Relaxed crystal structures

K3Sb4O10(BO3) (P-1), relaxed in r2SCAN:
{"group": "P-1", "cell": {"a": 7.147, "b": 7.25, "c": 13.293, "alpha": 81.93, "beta": 80.13, "gamma": 62.92}, "sites": [["K", "2i", 0.0995, 0.1002, 0.0595], ["K", "2i", 0.2938, 0.2839, 0.8053], ["K", "2i", 0.3055, 0.2812, 0.5305], ["Sb", "2i", 0.1629, 0.7101, 0.2904], ["Sb", "2i", 0.1676, 0.2069, 0.2935], ["Sb", "2i", 0.3186, 0.8084, 0.7127], ["Sb", "2i", 0.4198, 0.4339, 0.1051], ["B", "2i", 0.1599, 0.7696, 0.5227], ["O", "2i", 0.0498, 0.1519, 0.4358], ["O", "2i", 0.0638, 0.4947, 0.3315], ["O", "2i", 0.1036, 0.7101, 0.7594], ["O", "2i", 0.1366, 0.1023, 0.6922], ["O", "2i", 0.1614, 0.695, 0.1389], ["O", "2i", 0.2277, 0.6809, 0.4306], ["O", "2i", 0.2589, 0.2758, 0.1501], ["O", "2i", 0.268, 0.92, 0.2531], ["O", "2i", 0.3237, 0.749, 0.5722], ["O", "2i", 0.325, 0.8267, 0.8619], ["O", "2i", 0.4083, 0.4146, 0.9609], ["O", "2i", 0.4468, 0.1169, 0.3404], ["O", "2i", 0.4626, 0.4871, 0.2492]]}

Mo2Sb3BO12 (C2/c), relaxed in r2SCAN:
{"group": "C2/c", "cell": {"a": 16.924, "b": 12.03, "c": 4.734, "beta": 104.71}, "sites": [["Sb", "8f", 0.1271, 0.115, 0.8591], ["Sb", "4e", 0, 0.6645, 0.25], ["B", "4e", 0, 0.1286, 0.25], ["Mo", "8f", 0.3227, 0.1481, 0.5464], ["O", "8f", 0.0657, 0.064, 0.4438], ["O", "8f", 0.0399, 0.1964, 0.0486], ["O", "8f", 0.4038, 0.078, 0.7792], ["O", "8f", 0.2557, 0.0508, 0.3579], ["O", "8f", 0.3871, 0.2246, 0.3216], ["O", "8f", 0.2737, 0.2258, 0.7694]]}

Sb12B2O21 (P1), relaxed in r2SCAN:
{"group": "P1", "cell": {"a": 5.038, "b": 5.418, "c": 22.215, "alpha": 84.28, "beta": 89.8, "gamma": 90.52}, "sites": [["Sb", "1a", 0.0465, 0.158, 0.0725], ["Sb", "1a", 0.9725, 0.8598, 0.9305], ["Sb", "1a", 0.4516, 0.6596, 0.0758], ["Sb", "1a", 0.5637, 0.3587, 0.929], ["Sb", "1a", 0.4446, 0.1018, 0.2113], ["Sb", "1a", 0.5767, 0.9091, 0.7911], ["Sb", "1a", 0.0345, 0.5964, 0.2143], ["Sb", "1a", 0.9834, 0.4181, 0.7909], ["Sb", "1a", 0.5509, 0.6769, 0.358], ["Sb", "1a", 0.5058, 0.3354, 0.6504], ["Sb", "1a", 0.9624, 0.1871, 0.3561], ["Sb", "1a", 0.087, 0.8324, 0.6441], ["B", "1a", 0.859, 0.507, 0.4526], ["B", "1a", 0.1691, 0.4797, 0.5501], ["O", "1a", 0.1523, 0.8489, 0.0348], ["O", "1a", 0.8652, 0.1683, 0.9682], ["O", "1a", 0.3489, 0.3549, 0.0351], ["O", "1a", 0.6686, 0.6649, 0.9677], ["O", "1a", 0.2578, 0.9751, 0.1407], ["O", "1a", 0.7676, 0.041, 0.8609], ["O", "1a", 0.2531, 0.4721, 0.1451], ["O", "1a", 0.7649, 0.5409, 0.8589], ["O", "1a", 0.3357, 0.7651, 0.2515], ["O", "1a", 0.6844, 0.2507, 0.7514], ["O", "1a", 0.1408, 0.2563, 0.2508], ["O", "1a", 0.8818, 0.755, 0.7532], ["O", "1a", 0.6574, 0.017, 0.3231], ["O", "1a", 0.4041, 0.9886, 0.6792], ["O", "1a", 0.8416, 0.5166, 0.3135], ["O", "1a", 0.2082, 0.5063, 0.6887], ["O", "1a", 0.8012, 0.7406, 0.4271], ["O", "1a", 0.2557, 0.267, 0.5824], ["O", "1a", 0.7456, 0.3146, 0.4239], ["O", "1a", 0.2366, 0.7062, 0.5689], ["O", "1a", 0.0198, 0.4497, 0.5004]]}

Nb2Sb3O8(BO3) (P-1), relaxed in r2SCAN:
{"group": "P-1", "cell": {"a": 5.011, "b": 5.706, "c": 16.395, "alpha": 94.76, "beta": 93.6, "gamma": 91.48}, "sites": [["Sb", "2i", 0.1958, 0.2383, 0.0149], ["Sb", "2i", 0.3283, 0.3676, 0.3539], ["Sb", "2i", 0.7922, 0.8577, 0.3509], ["Nb", "2i", 0.2856, 0.9048, 0.1834], ["Nb", "2i", 0.7729, 0.4088, 0.1796], ["B", "2i", 0.432, 0.7391, 0.4832], ["O", "2i", 0.0951, 0.9323, 0.0669], ["O", "2i", 0.9112, 0.4133, 0.0708], ["O", "2i", -0.025, 0.1742, 0.2135], ["O", "2i", 0.034, 0.6844, 0.217], ["O", "2i", 0.4529, 0.2205, 0.1488], ["O", "2i", 0.5269, 0.7022, 0.144], ["O", "2i", 0.4612, -0.013, 0.2924], ["O", "2i", 0.64, 0.5274, 0.3011], ["O", "2i", 0.2398, 0.6642, 0.4226], ["O", "2i", 0.6763, 0.8201, 0.4632], ["O", "2i", 0.3883, 0.7105, 0.5639]]}

W2Sb3O9(BO3) (P1), relaxed in r2SCAN:
{"group": "P1", "cell": {"a": 4.941, "b": 5.59, "c": 10.079, "alpha": 82.93, "beta": 95.4, "gamma": 90.11}, "sites": [["W", "1a", 0.5, 0.05, 0.5], ["W", "1a", -0.011, 0.5495, 0.4968], ["Sb", "1a", 0.8031, 0.6641, 0.8127], ["Sb", "1a", 0.3167, 0.2008, 0.8505], ["Sb", "1a", 0.3264, 0.7774, 0.2072], ["B", "1a", -0.1433, 0.0942, 0.0311], ["O", "1a", 0.2845, 0.2719, 0.5515], ["O", "1a", 0.2052, 0.7812, 0.5474], ["O", "1a", 0.7723, 0.2428, 0.4536], ["O", "1a", 0.6866, 0.7287, 0.4502], ["O", "1a", 0.3387, 0.0346, 0.3249], ["O", "1a", 0.106, 0.5599, 0.3271], ["O", "1a", 0.6536, 0.9285, 0.6713], ["O", "1a", 0.9028, 0.4514, 0.6829], ["O", "1a", 0.4394, 0.5333, 0.8389], ["O", "1a", 0.576, 0.1038, 1.0172], ["O", "1a", -0.0219, 0.9072, 0.1143], ["O", "1a", 0.0037, 0.2671, -0.0426]]}

Mo2Sb3BO12 (P1), relaxed in r2SCAN:
{"group": "P1", "cell": {"a": 4.928, "b": 5.679, "c": 9.936, "alpha": 82.58, "beta": 95.75, "gamma": 89.55}, "sites": [["Mo", "1a", 0.5, 0.05, 0.5], ["Mo", "1a", 0.9831, 0.5502, 0.497], ["Sb", "1a", 0.7887, 0.6385, 0.8156], ["Sb", "1a", 0.2977, 0.1854, 0.846], ["Sb", "1a", 0.3251, 0.7683, 0.2087], ["B", "1a", 0.8429, 0.0775, 0.0314], ["O", "1a", 0.2892, 0.2624, 0.5554], ["O", "1a", 0.1838, 0.7746, 0.5501], ["O", "1a", 0.7711, 0.2237, 0.4513], ["O", "1a", 0.672, 0.7075, 0.4466], ["O", "1a", 0.327, 0.0226, 0.3262], ["O", "1a", 0.1075, 0.5455, 0.3293], ["O", "1a", 0.6458, 0.9073, 0.6707], ["O", "1a", 0.8987, 0.4308, 0.6848], ["O", "1a", 0.4237, 0.5111, 0.8364], ["O", "1a", 0.5615, 0.0867, 0.0175], ["O", "1a", 0.9698, 0.8914, 0.1144], ["O", "1a", 0.9875, 0.2499, 0.9572]]}
